Relaxed structures: Fm-3m YSb(100) on P63/mmc Cr2AlC(10-10)

6 cells of YSb(100) on 3 of Cr2AlC(10-10), with [011] along [1-210]; the film is strained by −3.2% and −4.1% in the plane and +0.7% along its normal. The learned potential PET-MAD placed the film on the substrate, for up to three pairs of terminations. DFT then relaxed up to 6 Å on each side of the interface, with the rest of the substrate held and the rest of the film rigid, and the same atoms of each slab alone.

The interface (30 Al, 30 C, 60 Cr, 24 Sb and 24 Y atoms), relaxed in r2SCAN+rVV10:
168
Lattice="8.4727 0 0 0 12.6033 0 0 0 38.4" pbc="T T F"
Al 0.001 9.453 7.285
Al 2.826 9.453 7.285
Al 5.65 9.453 7.285
Cr 1.414 7.415 8.175
Cr 4.238 7.415 8.175
Cr 7.062 7.415 8.175
Cr 1.412 11.487 8.178
Cr 4.237 11.487 8.178
Cr 7.061 11.487 8.178
C -0.001 0.086 8.625
C 2.824 0.086 8.625
C 5.648 0.086 8.625
C 0.002 6.215 8.622
C 2.826 6.215 8.622
C 5.65 6.215 8.622
Cr 1.413 1.02 9.573
Cr 4.237 1.02 9.573
Cr 7.062 1.02 9.573
Cr 1.414 5.283 9.574
Cr 4.238 5.283 9.574
Cr 7.063 5.283 9.574
Al 1.413 9.451 9.639
Al 4.237 9.451 9.639
Al 7.062 9.451 9.639
Al 0 3.152 10.237
Al 2.824 3.152 10.237
Al 5.648 3.152 10.237
Cr 0.001 7.343 10.362
Cr 2.825 7.343 10.362
Cr 5.649 7.343 10.362
Cr 0.004 11.563 10.363
Cr 2.828 11.563 10.363
Cr 5.652 11.563 10.363
C 1.414 0.038 11.177
C 4.238 0.038 11.177
C 7.062 0.038 11.177
C 1.413 6.263 11.178
C 4.237 6.263 11.178
C 7.061 6.263 11.178
Cr 0.001 1.098 11.999
Cr 2.825 1.098 11.999
Cr 5.649 1.098 11.999
Cr 0.002 5.206 11.999
Cr 2.826 5.206 11.999
Cr 5.65 5.206 11.999
Al 0 9.45 12.013
Al 2.824 9.45 12.013
Al 5.648 9.45 12.013
Al 1.412 3.148 12.776
Al 4.236 3.148 12.776
Al 7.061 3.148 12.776
Cr 1.413 7.364 12.799
Cr 4.238 7.364 12.799
Cr 7.062 7.364 12.799
Cr 1.415 11.543 12.796
Cr 4.239 11.543 12.796
Cr 7.063 11.543 12.796
C 0 0 13.597
C 2.824 0 13.597
C 5.648 0 13.597
C 0 6.302 13.597
C 2.824 6.302 13.597
C 5.648 6.302 13.597
Cr 1.41 1.046 14.425
Cr 4.239 1.046 14.425
Cr 7.061 1.058 14.444
Cr 7.061 5.243 14.443
Cr 1.41 5.255 14.424
Cr 4.239 5.255 14.424
Al 1.404 9.453 14.471
Al 4.246 9.453 14.471
Al 7.061 9.453 14.465
Al 0.036 3.151 15.107
Al 2.825 3.151 15.097
Al 5.613 3.151 15.107
Cr 2.825 7.401 15.199
Cr 5.66 7.384 15.225
Cr 8.462 7.384 15.225
Cr 2.825 11.505 15.201
Cr 5.66 11.521 15.227
Cr 8.462 11.521 15.227
C 7.061 6.338 16.09
C 1.403 6.355 16.055
C 4.247 6.354 16.055
C 1.403 12.55 16.056
C 4.247 12.55 16.056
C 7.061 12.567 16.091
Cr 2.825 1.029 16.801
Cr 2.825 5.274 16.8
Cr 0.004 1.043 16.888
Cr 5.646 1.043 16.888
Cr 0.004 5.259 16.887
Cr 5.646 5.259 16.887
Al 2.825 9.454 17.016
Al 5.658 9.454 17.035
Al 8.465 9.454 17.035
Al 7.061 3.151 17.264
Al 1.496 3.151 17.39
Al 4.153 3.151 17.39
Cr 1.41 7.338 17.657
Cr 4.239 7.338 17.657
Cr 7.061 7.33 17.712
Cr 1.411 11.571 17.663
Cr 4.239 11.571 17.664
Cr 7.061 11.579 17.718
C 2.825 6.379 18.522
C 2.825 12.533 18.525
C 0.031 6.401 18.666
C 5.619 6.401 18.666
C 0.031 12.509 18.673
C 5.619 12.509 18.673
Cr 1.47 1.152 19.098
Cr 4.179 1.152 19.097
Cr 1.47 5.156 19.094
Cr 4.18 5.157 19.094
Cr 7.061 1.043 19.234
Cr 7.061 5.266 19.233
Al 5.704 3.155 19.37
Al 8.418 3.155 19.371
Al 2.825 3.158 19.785
Y 0.627 7.397 21.011
Y 5.024 7.396 21.014
Y 0.627 11.54 21.048
Y 5.025 11.54 21.049
Sb 2.826 9.47 21.202
Sb 7.062 9.466 21.424
Sb 2.826 1.031 21.537
Sb 2.826 5.305 21.531
Sb 7.062 1.01 21.855
Sb 7.063 5.336 21.854
Y 0.66 3.173 22.078
Y 4.992 3.173 22.077
Y 2.827 9.469 24.495
Sb 0.717 7.385 24.649
Sb 4.937 7.385 24.649
Y 7.063 9.469 24.623
Sb 0.717 11.555 24.645
Sb 4.937 11.555 24.645
Y 2.827 1.013 24.81
Y 7.063 1.024 24.845
Y 2.827 5.324 24.81
Y 7.063 5.314 24.846
Sb 0.729 3.169 24.972
Sb 4.924 3.169 24.972
Sb 2.826 1.068 27.862
Sb 7.063 1.068 27.862
Sb 2.826 5.269 27.862
Sb 7.063 5.269 27.862
Sb 2.826 9.47 27.862
Sb 7.063 9.47 27.862
Y 0.71 3.168 27.959
Y 4.946 3.168 27.959
Y 0.71 7.369 27.959
Y 4.946 7.369 27.959
Y 0.71 11.57 27.959
Y 4.946 11.57 27.959
Y 2.825 1.07 30.869
Y 7.061 1.07 30.869
Y 2.825 5.271 30.869
Y 7.061 5.271 30.869
Y 2.825 9.472 30.869
Y 7.061 9.472 30.869
Sb 0.707 3.17 31.178
Sb 4.943 3.17 31.178
Sb 0.707 7.371 31.178
Sb 4.943 7.371 31.178
Sb 0.707 11.572 31.178
Sb 4.943 11.572 31.178

The strained slab of Fm-3m YSb(100) alone (24 Sb and 24 Y atoms), relaxed in r2SCAN+rVV10:
48
Lattice="8.4727 0 0 0 12.6033 0 0 0 23.04" pbc="T T F"
Sb 2.83 1.068 6.694
Sb 7.067 1.068 6.694
Sb 2.83 5.269 6.694
Sb 7.067 5.269 6.694
Sb 2.83 9.47 6.694
Sb 7.067 9.47 6.694
Y 0.712 3.169 6.966
Y 4.949 3.169 6.966
Y 0.712 7.37 6.966
Y 4.949 7.37 6.966
Y 0.712 11.571 6.966
Y 4.949 11.571 6.966
Y 2.831 1.068 9.895
Y 7.067 1.068 9.895
Y 2.831 5.269 9.895
Y 7.067 5.269 9.895
Y 2.831 9.47 9.895
Y 7.067 9.47 9.895
Sb 0.713 3.169 10.004
Sb 4.949 3.169 10.004
Sb 0.713 7.37 10.004
Sb 4.949 7.37 10.004
Sb 0.713 11.571 10.004
Sb 4.949 11.571 10.004
Sb 2.831 1.067 13.022
Sb 7.068 1.067 13.022
Sb 2.831 5.268 13.022
Sb 7.068 5.268 13.022
Sb 2.831 9.469 13.022
Sb 7.068 9.469 13.022
Y 0.714 3.167 13.119
Y 4.951 3.167 13.119
Y 0.714 7.368 13.119
Y 4.951 7.368 13.119
Y 0.714 11.569 13.119
Y 4.951 11.569 13.119
Y 2.83 1.069 16.029
Y 7.066 1.069 16.029
Y 2.83 5.27 16.029
Y 7.066 5.27 16.029
Y 2.83 9.471 16.029
Y 7.066 9.471 16.029
Sb 0.712 3.169 16.338
Sb 4.948 3.169 16.338
Sb 0.712 7.37 16.338
Sb 4.948 7.37 16.338
Sb 0.712 11.571 16.338
Sb 4.948 11.571 16.338
